Relaxed structures from a DFT study of N on C's site next to a vacancy of C in SiC (P63mc)

They can include metastable forms and reference structures, such as a clean host or a free molecule. Learned potentials proposed many of the starting structures, and made any amorphous part.

A periodic cell (C198NSi200, charge +1), relaxed in HSE06:
399
Lattice="15.3642 0 0 -7.6821 13.3058 0 0 0 20.1129" pbc="T T T"
Si 3.075 0.002 -0.001
Si 6.148 0.002 0
Si 1.538 2.663 -0.001
Si 4.611 2.663 0.002
Si 0.001 5.324 -0.001
Si 3.076 5.325 0.004
Si 6.15 5.324 0.002
Si -1.534 7.985 0
Si 1.539 7.986 0.005
Si 4.614 7.987 0.006
Si 7.686 7.986 -0.001
Si -3.071 10.648 -0.001
Si 0.003 10.647 0.002
Si 3.076 10.648 0.003
Si 6.149 10.648 -0.001
C 3.072 0 1.886
C 6.144 0 1.887
C 9.217 -0.001 1.885
C 12.29 0 1.882
C 15.362 0 1.882
C 1.534 2.661 1.887
C 4.607 2.662 1.89
C 7.68 2.661 1.884
C 10.753 2.66 1.88
C 13.825 2.66 1.882
C -0.003 5.321 1.887
C 3.07 5.323 1.891
C 6.143 5.322 1.889
C 9.217 5.322 1.88
C 12.289 5.32 1.881
C -1.537 7.982 1.888
C 1.535 7.981 1.892
C 4.608 7.983 1.892
C 7.681 7.983 1.885
C 10.753 7.982 1.881
C -6.147 10.644 1.883
C -3.074 10.645 1.885
C 0 10.643 1.889
C 3.071 10.643 1.89
C 6.144 10.644 1.886
Si -0.003 1.773 2.509
Si 3.07 1.774 2.514
Si 6.143 1.773 2.514
Si 9.215 1.773 2.51
Si 12.288 1.772 2.508
Si -1.541 4.433 2.509
Si 1.534 4.435 2.515
Si 4.605 4.436 2.519
Si 7.679 4.434 2.512
Si 10.75 4.433 2.506
Si -3.076 7.095 2.509
Si -0.002 7.094 2.517
Si 3.07 7.096 2.52
Si 6.144 7.096 2.516
Si 9.217 7.095 2.51
Si -4.611 9.757 2.51
Si -1.539 9.757 2.513
Si 1.534 9.754 2.52
Si 4.608 9.757 2.517
Si 7.681 9.757 2.512
Si -6.148 12.418 2.51
Si -3.075 12.418 2.514
Si -0.002 12.417 2.515
Si 3.07 12.417 2.513
Si 6.143 12.418 2.51
C -0.007 1.77 4.405
C 3.065 1.772 4.411
C 6.137 1.771 4.408
C 9.21 1.769 4.404
C 12.283 1.768 4.404
C -1.546 4.429 4.405
C 1.528 4.432 4.412
C 4.597 4.435 4.416
C 7.672 4.432 4.405
C 10.744 4.43 4.399
C -3.079 7.093 4.402
C -0.007 7.087 4.415
C 3.066 7.092 4.416
C 6.14 7.094 4.409
C 9.213 7.094 4.404
C 1.529 9.746 4.417
C -4.614 9.755 4.404
C -1.542 9.754 4.406
C 4.604 9.753 4.41
C 7.678 9.755 4.405
C -6.15 12.416 4.404
C -3.079 12.416 4.409
C -0.006 12.413 4.408
C 3.065 12.411 4.406
C 6.14 12.415 4.404
Si 1.528 2.657 5.021
Si 4.602 2.66 5.029
Si 7.674 2.658 5.025
Si 10.744 2.657 5.019
Si 13.818 2.654 5.014
Si -0.011 5.313 5.025
Si 3.06 5.323 5.039
Si 6.137 5.321 5.029
Si 9.207 5.319 5.02
Si 12.277 5.318 5.013
Si -1.545 7.981 5.022
Si 1.528 7.97 5.042
Si 4.604 7.98 5.031
Si 7.677 7.981 5.026
Si 10.749 7.982 5.022
Si -3.079 10.641 5.027
Si -0.007 10.639 5.03
Si 3.066 10.636 5.03
Si 6.141 10.64 5.025
Si 9.214 10.641 5.024
Si -4.616 13.301 5.027
Si -1.543 13.302 5.028
Si 1.529 13.3 5.025
Si 4.6 13.297 5.02
Si 7.677 13.299 5.02
C 13.814 2.647 6.915
C 1.522 2.657 6.925
C 4.596 2.659 6.918
C 7.67 2.657 6.913
C 10.741 2.653 6.907
C -0.025 5.297 6.931
C 3.045 5.321 6.939
C 6.129 5.32 6.917
C 9.201 5.317 6.906
C 12.269 5.314 6.898
C -1.544 7.978 6.908
C 1.52 7.956 6.942
C 4.599 7.977 6.92
C 7.675 7.98 6.913
C 10.748 7.982 6.91
C -3.079 10.639 6.917
C -0.008 10.635 6.918
C 3.062 10.63 6.919
C 6.139 10.639 6.913
C 9.214 10.641 6.913
C -4.618 13.303 6.918
C -1.545 13.301 6.916
C 1.526 13.298 6.913
C 4.596 13.293 6.907
C 7.677 13.298 6.909
Si 1.527 0.878 7.539
Si 4.602 0.884 7.543
Si 7.673 0.882 7.541
Si 10.743 0.878 7.536
Si 13.815 0.862 7.523
Si -0.021 3.524 7.496
Si 3.065 3.548 7.544
Si 6.135 3.547 7.542
Si 9.205 3.545 7.535
Si 12.27 3.543 7.522
Si -1.567 6.206 7.518
Si 7.667 6.207 7.54
Si 10.732 6.208 7.527
Si -3.078 8.864 7.544
Si -0.01 8.862 7.549
Si 6.138 8.865 7.543
Si 9.212 8.867 7.54
Si -4.615 11.527 7.544
Si -1.543 11.526 7.544
Si 1.528 11.523 7.544
Si 4.599 11.517 7.539
Si 7.677 11.523 7.539
Si 1.494 6.181 7.589
Si 4.593 6.207 7.551
Si 3.06 8.854 7.553
C 1.515 0.906 9.439
C 4.601 0.889 9.436
C 7.675 0.884 9.433
C 10.748 0.879 9.428
C 13.823 0.868 9.412
N -0.038 3.477 9.369
C 6.129 3.549 9.435
C 9.21 3.545 9.428
C 12.294 3.543 9.416
C 3.038 3.551 9.438
C -1.592 6.194 9.391
C 4.577 6.204 9.445
C 7.661 6.208 9.433
C 10.719 6.21 9.415
C 3.051 8.839 9.446
C -3.069 8.858 9.442
C -0.008 8.855 9.443
C 6.14 8.867 9.435
C 9.216 8.87 9.433
C -4.613 11.535 9.438
C -1.539 11.527 9.437
C 1.53 11.522 9.436
C 4.601 11.517 9.432
C 7.68 11.529 9.432
C 1.426 6.124 9.536
Si 13.788 2.611 10.025
Si 10.742 2.651 10.047
Si 12.24 5.328 10.024
Si 3.068 0.006 10.058
Si 1.527 2.668 10.055
Si 4.597 2.661 10.059
Si 7.671 2.658 10.054
Si -0.206 5.203 10.131
Si 3.042 5.318 10.087
Si 6.128 5.323 10.06
Si 9.196 5.32 10.05
Si -1.53 7.957 10.059
Si 1.508 7.953 10.086
Si 4.605 7.981 10.063
Si 7.679 7.983 10.056
Si 10.75 7.981 10.053
Si -3.072 10.638 10.058
Si -0.004 10.635 10.059
Si 3.062 10.628 10.059
Si 6.143 10.64 10.056
Si 9.218 10.643 10.057
Si -1.542 13.303 10.056
Si 1.528 13.298 10.055
Si 4.594 13.289 10.05
Si 7.676 13.295 10.056
C 0.007 0.015 11.937
C 3.061 0.03 11.941
C 6.143 0.002 11.941
C 13.824 2.625 11.89
C 4.6 2.678 11.942
C 7.676 2.663 11.939
C 10.75 2.657 11.929
C 1.466 2.79 11.928
C 6.152 5.33 11.944
C 9.218 5.323 11.935
C 12.267 5.327 11.901
C -1.464 7.891 11.949
C -4.59 7.981 11.938
C 4.639 8.001 11.947
C 7.699 7.989 11.941
C -3.056 10.629 11.943
C 0.009 10.637 11.945
C 3.083 10.649 11.944
C -6.135 10.65 11.941
C 6.159 10.655 11.941
C 1.534 13.303 11.94
C 4.609 13.302 11.933
C 3.104 5.356 11.961
C 1.581 8.003 11.962
Si -1.515 4.438 12.34
Si -0.004 1.791 12.564
Si 3.054 1.826 12.57
Si 6.14 1.777 12.572
Si 9.212 1.772 12.567
Si 12.279 1.767 12.558
Si 4.624 4.447 12.586
Si 7.685 4.437 12.571
Si 10.751 4.428 12.561
Si -3.051 7.085 12.564
Si 3.118 7.128 12.587
Si 6.166 7.105 12.576
Si 9.233 7.098 12.569
Si -1.505 9.723 12.577
Si -4.6 9.755 12.57
Si 1.552 9.771 12.585
Si 4.625 9.772 12.576
Si 7.693 9.763 12.572
Si -6.143 12.425 12.571
Si -3.07 12.423 12.572
Si -0.002 12.417 12.573
Si 3.073 12.421 12.571
Si 6.152 12.427 12.57
Si 1.544 4.612 12.664
Si 0.147 7.042 12.671
C -1.473 4.469 14.333
C 0.015 1.785 14.447
C 12.306 1.79 14.444
C 10.773 4.44 14.447
C 3.072 1.791 14.456
C 6.148 1.78 14.462
C 9.225 1.779 14.457
C 4.626 4.445 14.472
C 7.695 4.44 14.461
C 1.571 4.453 14.517
C -3.056 7.105 14.451
C 0.03 7.125 14.525
C 3.092 7.11 14.477
C 6.16 7.104 14.466
C 9.231 7.1 14.459
C -4.601 9.761 14.46
C -1.525 9.759 14.463
C 1.551 9.771 14.473
C 4.621 9.768 14.466
C 7.692 9.764 14.462
C -6.14 12.425 14.459
C -3.07 12.425 14.46
C 0.004 12.423 14.463
C 3.082 12.43 14.461
C 6.154 12.429 14.459
Si -1.515 2.69 15.036
Si -3.038 5.328 15.034
Si 0.008 0.009 15.08
Si 3.076 0.009 15.079
Si 6.15 0.005 15.085
Si 9.224 0.006 15.083
Si 12.302 0.013 15.079
Si 1.546 2.671 15.095
Si 4.615 2.671 15.087
Si 7.688 2.666 15.083
Si 10.764 2.668 15.075
Si 0.021 5.338 15.093
Si 3.104 5.341 15.114
Si 6.163 5.33 15.091
Si 9.234 5.327 15.079
Si -4.597 7.987 15.08
Si -1.526 7.994 15.097
Si 1.566 8.007 15.116
Si 4.629 7.996 15.095
Si 7.696 7.99 15.086
Si -6.137 10.65 15.083
Si -3.066 10.648 15.082
Si 0.009 10.65 15.09
Si 3.087 10.658 15.091
Si 6.157 10.654 15.086
C -1.527 2.68 16.936
C -3.051 5.322 16.936
C 0.007 0.009 16.964
C 3.078 0.008 16.966
C 6.15 0.004 16.97
C 9.223 0.005 16.968
C 12.298 0.01 16.963
C 1.542 2.666 16.975
C 4.613 2.666 16.971
C 7.687 2.665 16.968
C 10.762 2.666 16.96
C 0.004 5.327 16.974
C 3.088 5.333 16.989
C 6.156 5.328 16.974
C 9.229 5.325 16.964
C -4.599 7.987 16.965
C -1.531 7.99 16.978
C 1.553 7.994 16.991
C 4.622 7.992 16.978
C 7.692 7.989 16.97
C -3.066 10.649 16.968
C 0.006 10.649 16.974
C -6.138 10.65 16.968
C 3.083 10.653 16.975
C 6.154 10.653 16.97
Si 1.542 0.892 17.6
Si 4.614 0.892 17.6
Si 7.687 0.891 17.599
Si 10.76 0.893 17.594
Si 13.834 0.901 17.582
Si 0.004 3.554 17.597
Si 3.08 3.554 17.605
Si 6.152 3.553 17.6
Si 9.225 3.551 17.594
Si 12.3 3.555 17.581
Si -1.531 6.213 17.598
Si 1.544 6.216 17.607
Si 4.623 6.219 17.611
Si 7.693 6.214 17.599
Si 10.77 6.21 17.582
Si -3.067 8.876 17.601
Si 0.007 8.877 17.607
Si 3.087 8.88 17.612
Si 6.157 8.878 17.603
Si 9.228 8.875 17.597
Si -4.603 11.538 17.596
Si -1.531 11.536 17.601
Si 1.543 11.537 17.602
Si 4.618 11.541 17.599
Si 7.689 11.539 17.597
C 1.54 0.89 19.491
C 4.611 0.89 19.492
C 7.684 0.889 19.49
C 10.757 0.889 19.486
C 13.83 0.894 19.479
C 9.221 3.549 19.486
C 0.001 3.55 19.489
C 3.075 3.551 19.496
C 6.148 3.551 19.492
C 12.295 3.551 19.478
C -1.535 6.211 19.489
C 1.538 6.212 19.497
C 4.615 6.214 19.5
C 7.687 6.212 19.49
C 10.762 6.209 19.479
C -3.07 8.874 19.492
C 0.003 8.873 19.497
C 3.079 8.875 19.501
C 6.151 8.874 19.494
C 9.223 8.873 19.488
C -4.606 11.536 19.489
C -1.533 11.534 19.492
C 1.539 11.534 19.493
C 4.613 11.536 19.491
C 7.685 11.536 19.489
Si 0.001 0.004 20.107
Si 9.22 0.002 20.111
Si 12.294 0.005 20.106
Si -1.536 2.664 20.106
Si 7.684 2.663 20.11
Si 10.758 2.663 20.104
Si -3.07 5.323 20.106
Si 9.223 5.324 20.105
Si -4.606 7.984 20.107
Si -6.143 10.647 20.109

A periodic cell (C198NSi200, net moment 1 μB), relaxed in HSE06:
399
Lattice="15.3642 0 0 -7.6821 13.3058 0 0 0 20.1129" pbc="T T T"
Si 6.099 5.303 0.012
Si 9.203 5.317 0.002
Si 4.569 7.953 0.012
Si 7.661 7.971 0.008
Si 10.745 7.979 0.001
Si 6.133 10.634 0.002
Si 9.209 10.639 0.001
C 0.024 0.036 1.886
C 9.227 0.005 1.885
C 12.305 0.014 1.883
C 4.63 2.625 1.875
C -1.498 2.684 1.876
C 1.629 2.744 1.852
C 7.69 2.659 1.886
C 10.774 2.667 1.883
C -3.031 5.325 1.886
C 6.078 5.304 1.904
C 9.211 5.319 1.89
C 0.117 5.362 1.852
C 4.559 7.934 1.904
C -1.537 7.989 1.884
C 1.515 8.019 1.875
C 7.658 7.97 1.895
C 10.748 7.979 1.888
C -3.075 10.644 1.885
C 6.139 10.64 1.89
C 9.212 10.642 1.888
C -0.003 10.655 1.883
C 3.075 10.653 1.886
C -4.605 13.303 1.884
C -1.529 13.299 1.883
Si 2.013 4.712 2.034
Si 3.087 1.779 2.502
Si 6.163 1.762 2.513
Si 9.234 1.78 2.513
Si 12.322 1.792 2.509
Si 0.066 1.851 2.5
Si 7.662 4.428 2.521
Si 10.777 4.439 2.512
Si -1.437 4.455 2.5
Si -3.067 7.1 2.51
Si 0.011 7.106 2.502
Si 6.115 7.079 2.528
Si 9.209 7.094 2.516
Si 4.592 9.744 2.521
Si -4.612 9.756 2.513
Si -1.535 9.761 2.511
Si 1.534 9.779 2.513
Si 7.675 9.751 2.516
Si -6.14 12.423 2.51
Si -3.07 12.419 2.511
Si 0.007 12.423 2.513
Si 3.086 12.429 2.513
Si 6.16 12.437 2.512
Si 4.557 4.359 2.584
Si 2.979 7.089 2.585
C 0.037 1.818 4.398
C 3.073 1.803 4.404
C 6.153 1.775 4.407
C 9.23 1.78 4.405
C 12.311 1.786 4.402
C -1.48 4.445 4.398
C 7.681 4.437 4.411
C 10.775 4.441 4.404
C -3.064 7.1 4.403
C 0.025 7.082 4.404
C 6.139 7.093 4.419
C 9.22 7.098 4.407
C -4.606 9.76 4.405
C -1.529 9.756 4.405
C 1.54 9.764 4.407
C 4.609 9.756 4.411
C 7.684 9.758 4.407
C -6.138 12.425 4.403
C -3.07 12.427 4.405
C 0.007 12.423 4.406
C 3.084 12.426 4.405
C 6.16 12.434 4.404
C 4.599 4.425 4.46
C 3.058 7.093 4.46
N 1.561 4.449 4.611
Si 0.019 0.023 5.019
Si 3.074 0.013 5.026
Si 6.151 0.001 5.028
Si 9.227 0.005 5.026
Si 12.303 0.01 5.024
Si -1.515 2.674 5.022
Si 1.556 2.706 5.043
Si 4.619 2.651 5.049
Si 7.689 2.662 5.03
Si 10.769 2.667 5.024
Si -3.044 5.327 5.019
Si 0.048 5.317 5.043
Si 6.147 5.323 5.048
Si 9.228 5.324 5.026
Si -4.604 7.985 5.025
Si -1.525 7.978 5.026
Si 1.532 7.997 5.049
Si 4.61 7.985 5.049
Si 7.682 7.984 5.03
Si -6.142 10.649 5.025
Si -3.07 10.647 5.025
Si 0.003 10.65 5.028
Si 3.077 10.651 5.03
Si 6.151 10.652 5.026
Si 3.056 5.313 5.071
C 0.008 0.009 6.908
C 3.078 0.004 6.913
C 6.15 0.002 6.914
C 9.224 0.004 6.913
C 12.298 0.006 6.911
C -1.525 2.668 6.909
C 1.548 2.666 6.924
C 4.616 2.658 6.929
C 7.688 2.663 6.915
C 10.763 2.665 6.911
C -3.061 5.325 6.908
C 0.009 5.33 6.924
C 3.083 5.328 6.943
C 6.153 5.326 6.929
C 9.225 5.324 6.912
C -4.605 7.985 6.911
C -1.531 7.986 6.913
C 1.537 7.991 6.929
C 4.615 7.988 6.929
C 7.686 7.986 6.916
C -6.142 10.648 6.911
C -3.069 10.647 6.911
C 0.004 10.648 6.914
C 3.077 10.649 6.915
C 6.15 10.65 6.912
Si 1.543 0.891 7.545
Si 4.614 0.885 7.549
Si 7.687 0.889 7.543
Si 10.761 0.891 7.541
Si 13.835 0.893 7.539
Si 0.008 3.553 7.549
Si 9.226 3.55 7.542
Si 12.3 3.552 7.539
Si -1.53 6.214 7.545
Si 7.69 6.213 7.547
Si 10.763 6.21 7.538
Si -3.069 8.873 7.54
Si 0 8.876 7.549
Si 6.152 8.877 7.548
Si 9.223 8.873 7.541
Si -4.606 11.534 7.54
Si -1.533 11.534 7.542
Si 1.54 11.536 7.543
Si 4.614 11.537 7.542
Si 7.687 11.538 7.538
Si 3.082 3.55 7.56
Si 6.153 3.549 7.55
Si 1.542 6.217 7.56
Si 4.619 6.215 7.56
Si 3.077 8.877 7.55
C 1.539 0.888 9.435
C 4.612 0.886 9.438
C 7.685 0.888 9.434
C 10.758 0.889 9.433
C 13.831 0.89 9.431
C 3.077 3.549 9.445
C 6.15 3.549 9.439
C 9.222 3.55 9.433
C 0.003 3.55 9.437
C 12.295 3.55 9.431
C -1.535 6.212 9.435
C 1.539 6.213 9.445
C 4.615 6.213 9.446
C 7.687 6.212 9.438
C 10.758 6.21 9.431
C -3.072 8.872 9.432
C 0 8.874 9.438
C 3.076 8.874 9.439
C 6.15 8.874 9.438
C 9.221 8.872 9.433
C -4.608 11.532 9.432
C -1.535 11.533 9.433
C 1.539 11.534 9.434
C 4.612 11.535 9.433
C 7.684 11.534 9.431
Si 0.002 0.001 10.054
Si 3.075 -0.001 10.056
Si 6.148 0 10.056
Si 9.222 0.002 10.055
Si 12.295 0.003 10.054
Si -1.534 2.663 10.054
Si 1.539 2.661 10.058
Si 4.614 2.66 10.059
Si 7.687 2.662 10.057
Si 10.759 2.663 10.054
Si -3.071 5.324 10.054
Si 0.001 5.325 10.058
Si 3.077 5.325 10.061
Si 6.151 5.324 10.061
Si 9.222 5.324 10.056
Si -4.608 7.984 10.054
Si -1.537 7.986 10.056
Si 1.538 7.988 10.059
Si 4.613 7.988 10.061
Si 7.685 7.986 10.059
Si -6.144 10.646 10.054
Si -3.072 10.645 10.054
Si 0.001 10.648 10.056
Si 3.076 10.648 10.057
Si 6.149 10.648 10.056
C 9.22 0.001 11.941
C 12.292 0.001 11.94
C 1.535 2.659 11.94
C 4.611 2.659 11.942
C 7.685 2.662 11.941
C 10.756 2.662 11.94
C 13.826 2.661 11.937
C -0.003 5.323 11.94
C 3.073 5.323 11.942
C 6.147 5.323 11.944
C 9.218 5.323 11.943
C 12.289 5.323 11.939
C -1.539 7.985 11.94
C 1.536 7.986 11.942
C 4.61 7.985 11.944
C 7.681 7.983 11.944
C 10.753 7.983 11.941
C -3.074 10.644 11.94
C -0.001 10.647 11.939
C 3.075 10.647 11.941
C 6.145 10.645 11.943
C 9.217 10.644 11.941
C -4.61 13.303 11.94
C -1.535 13.304 11.939
C 7.681 13.304 11.939
Si -0.003 1.772 12.565
Si 3.073 1.772 12.566
Si 6.149 1.772 12.566
Si 9.22 1.775 12.57
Si 12.291 1.774 12.569
Si -1.54 4.434 12.565
Si 1.534 4.434 12.565
Si 4.61 4.435 12.568
Si 7.682 4.435 12.573
Si 10.753 4.435 12.571
Si -3.075 7.097 12.569
Si -0.003 7.098 12.566
Si 3.072 7.098 12.568
Si 6.145 7.096 12.574
Si 9.217 7.096 12.573
Si -4.611 9.757 12.57
Si -1.538 9.759 12.569
Si 1.536 9.762 12.566
Si 4.609 9.758 12.573
Si 7.681 9.757 12.573
Si -6.147 12.417 12.569
Si -3.073 12.418 12.569
Si 0.001 12.419 12.569
Si 3.073 12.42 12.57
Si 6.145 12.418 12.571
C -0.008 1.768 14.453
C 3.071 1.77 14.454
C 6.149 1.769 14.453
C 9.218 1.774 14.461
C 12.288 1.772 14.46
C -1.546 4.432 14.453
C 1.53 4.432 14.451
C 4.607 4.432 14.455
C 7.677 4.435 14.466
C 10.749 4.435 14.463
C -3.078 7.096 14.461
C -0.005 7.097 14.454
C 3.069 7.096 14.455
C 6.141 7.094 14.466
C 9.213 7.095 14.466
C -4.613 9.756 14.463
C -1.539 9.758 14.46
C 1.534 9.764 14.453
C 4.606 9.754 14.466
C 7.678 9.754 14.466
C -6.149 12.415 14.461
C -3.074 12.417 14.46
C -0.001 12.419 14.46
C 3.072 12.419 14.461
C 6.142 12.414 14.463
Si 9.217 0 15.083
Si 12.289 -0.001 15.083
Si 1.529 2.655 15.066
Si 4.613 2.654 15.067
Si 7.68 2.659 15.083
Si 10.752 2.66 15.083
Si 13.824 2.659 15.078
Si -0.009 5.319 15.066
Si 3.067 5.32 15.068
Si 6.137 5.32 15.088
Si 9.212 5.321 15.088
Si 12.285 5.321 15.081
Si -1.541 7.983 15.079
Si 1.532 7.991 15.067
Si 4.603 7.978 15.088
Si 7.676 7.98 15.09
Si 10.75 7.982 15.086
Si -3.076 10.643 15.083
Si -0.002 10.646 15.08
Si 3.07 10.645 15.083
Si 6.141 10.64 15.088
Si 9.214 10.642 15.086
Si -4.612 13.303 15.079
Si -1.537 13.304 15.08
Si 7.678 13.302 15.081
C 1.525 2.649 16.942
C 4.617 2.649 16.941
C -0.016 5.319 16.942
C 3.057 5.313 16.946
C 1.529 7.997 16.941
C 9.217 -0.001 16.969
C 7.679 2.658 16.969
C 10.752 2.66 16.97
C 13.824 2.659 16.964
C 6.128 5.318 16.978
C 9.207 5.321 16.976
C 12.282 5.321 16.966
C -1.544 7.984 16.964
C 4.597 7.971 16.978
C 7.67 7.977 16.979
C 10.746 7.98 16.973
C -3.078 10.642 16.969
C -0.004 10.646 16.966
C 3.069 10.644 16.969
C 6.138 10.636 16.976
C 9.211 10.639 16.973
C -4.613 13.3 16.964
C -1.538 13.302 16.966
C 4.607 13.304 16.97
C 7.676 13.298 16.966
Si 3.072 3.524 17.544
Si 1.515 6.221 17.544
Si 1.531 0.88 17.588
Si 4.607 0.881 17.589
Si 7.679 0.884 17.597
Si 10.753 0.886 17.598
Si 13.826 0.887 17.596
Si 0 3.549 17.582
Si 6.139 3.541 17.594
Si 9.215 3.545 17.6
Si 12.29 3.548 17.596
Si -1.545 6.209 17.588
Si 4.579 6.192 17.609
Si 7.665 6.202 17.609
Si 10.746 6.206 17.602
Si -3.08 8.868 17.598
Si -0.007 8.872 17.589
Si 3.063 8.869 17.594
Si 6.13 8.86 17.609
Si 9.208 8.865 17.604
Si -4.615 11.527 17.598
Si -1.541 11.529 17.596
Si 1.532 11.531 17.597
Si 4.604 11.53 17.6
Si 7.674 11.526 17.602
C 3.079 3.49 19.396
C 1.488 6.244 19.396
C 1.532 0.874 19.478
C 4.609 0.875 19.483
C 7.681 0.884 19.49
C 10.756 0.888 19.49
C 13.831 0.891 19.488
C 6.14 3.537 19.488
C 9.217 3.544 19.492
C 12.296 3.549 19.488
C 0.012 3.556 19.474
C -1.551 6.212 19.478
C 4.541 6.17 19.525
C 7.649 6.195 19.506
C 10.743 6.204 19.496
C 6.117 8.85 19.506
C -3.083 8.868 19.491
C -0.011 8.877 19.483
C 3.06 8.872 19.488
C 9.201 8.861 19.497
C -4.617 11.525 19.491
C -1.542 11.529 19.488
C 1.533 11.533 19.49
C 4.605 11.533 19.492
C 7.671 11.524 19.496
Si 2.936 5.244 20.036
Si 0.001 0.001 20.111
Si 9.22 0.001 20.11
Si 12.295 0.004 20.109
Si 4.604 2.65 20.091
Si -1.521 2.671 20.102
Si 1.555 2.654 20.081
Si 7.68 2.657 20.11
Si 10.76 2.663 20.109
Si -3.072 5.323 20.111
Si 0.003 5.342 20.081
Si -1.543 7.983 20.107
Si 1.524 7.985 20.091
Si -3.078 10.642 20.111
Si -0.005 10.647 20.108
Si 3.068 10.645 20.11
Si -4.613 13.301 20.107
Si -1.537 13.301 20.108
